Relaxed crystal structures

ThMnB4 (Cmmm), relaxed in r2SCAN:
{"group": "Cmmm", "cell": {"a": 7.484, "b": 9.556, "c": 3.607}, "sites": [["Th", "4i", 0, 0.3013, 0], ["Mn", "4g", 0.1712, 0, 0], ["B", "4h", 0.3647, 0, 0.5], ["B", "4j", 0, 0.0893, 0.5], ["B", "8q", 0.2205, 0.1539, 0.5]]}

Th2Re3Mn (P63/mmc), relaxed in r2SCAN:
{"group": "P6_3/mmc", "cell": {"a": 5.408, "c": 9.328}, "sites": [["Th", "4f", "1/3", "2/3", 0.0686], ["Mn", "2a", 0, 0, 0], ["Re", "6h", 0.8321, 0.6642, 0.25]]}

ThZrMn4 (Cmc21), relaxed in r2SCAN:
{"group": "Cmc2_1", "cell": {"a": 5.499, "b": 9.068, "c": 8.926}, "sites": [["Th", "4a", 0, 0.1577, 0], ["Zr", "4a", 0, 0.1658, 0.3808], ["Mn", "4a", 0, 0.3483, 0.6895], ["Mn", "4a", 0, 0.4975, 0.9353], ["Mn", "8b", 0.2497, 0.3987, 0.1893]]}

ThScMn4 (Cmc21), relaxed in r2SCAN:
{"group": "Cmc2_1", "cell": {"a": 5.493, "b": 9.276, "c": 8.853}, "sites": [["Th", "4a", 0, 0.1703, 0], ["Sc", "4a", 0, 0.1687, 0.3741], ["Mn", "4a", 0, 0.3187, 0.6841], ["Mn", "4a", 0, 0.4963, 0.4322], ["Mn", "8b", 0.2496, 0.4269, 0.1881]]}

Th2MnSi3 (P6/mmm), relaxed in r2SCAN:
{"group": "P6/mmm", "cell": {"a": 8.272, "c": 4.165}, "sites": [["Th", "1a", 0, 0, 0], ["Th", "3f", 0.5, 0, 0], ["Mn", "2d", "1/3", "2/3", 0.5], ["Si", "6m", 0.168, 0.336, 0.5]]}
